Relaxed crystal structures

Pr2PbN (P63/mmc), relaxed in r2SCAN:
{"group": "P6_3/mmc", "cell": {"a": 3.735, "c": 16.393}, "sites": [["Pr", "4f", "1/3", "2/3", 0.5851], ["Pb", "2c", "1/3", "2/3", 0.25], ["N", "2a", 0, 0, 0]]}

Nb2AlN (P63/mmc), relaxed in r2SCAN:
{"group": "P6_3/mmc", "cell": {"a": 2.986, "c": 14.438}, "sites": [["Nb", "4f", "1/3", "2/3", 0.5942], ["Al", "2c", "1/3", "2/3", 0.25], ["N", "2a", 0, 0, 0]]}

Be2BN (P-3m1), relaxed in r2SCAN:
{"group": "P-3m1", "cell": {"a": 2.852, "c": 7.718}, "sites": [["B", "2d", "1/3", "2/3", -0.0019], ["Be", "2c", 0, 0, 0.1913], ["N", "2d", "1/3", "2/3", 0.3528], ["Be", "2d", "2/3", "1/3", 0.4087]]}

Nb2BN (R-3m), relaxed in r2SCAN:
{"group": "R-3m", "cell": {"a": 3.002, "c": 34.802}, "sites": [["Nb", "6c", 0, 0, 0.0481], ["Nb", "6c", 0, 0, 0.1304], ["B", "6c", 0, 0, 0.3325], ["N", "6c", 0, 0, 0.2436]]}

Nb2N (P63/mmc), relaxed in r2SCAN:
{"group": "P6_3/mmc", "cell": {"a": 2.947, "c": 10.834}, "sites": [["Nb", "4f", "1/3", "2/3", 0.1176], ["N", "2d", "1/3", "2/3", 0.75]]}

Sc2BN (Cmcm), relaxed in r2SCAN:
{"group": "Cmcm", "cell": {"a": 3.315, "b": 18.845, "c": 3.171}, "sites": [["Sc", "4c", 0, 0.0726, 0.25], ["Sc", "4c", 0, 0.3059, 0.25], ["B", "4c", 0, 0.4772, 0.25], ["N", "4c", 0, 0.1897, 0.25]]}

ScMo2N (P4/nmm), relaxed in r2SCAN:
{"group": "P4/nmm", "origin": 2, "cell": {"a": 3.205, "c": 10.746}, "sites": [["Mo", "2c", 0.25, 0.25, 0.0822], ["Mo", "2c", 0.25, 0.25, 0.7933], ["Sc", "2c", 0.25, 0.25, 0.3987], ["N", "2c", 0.25, 0.25, 0.6012]]}
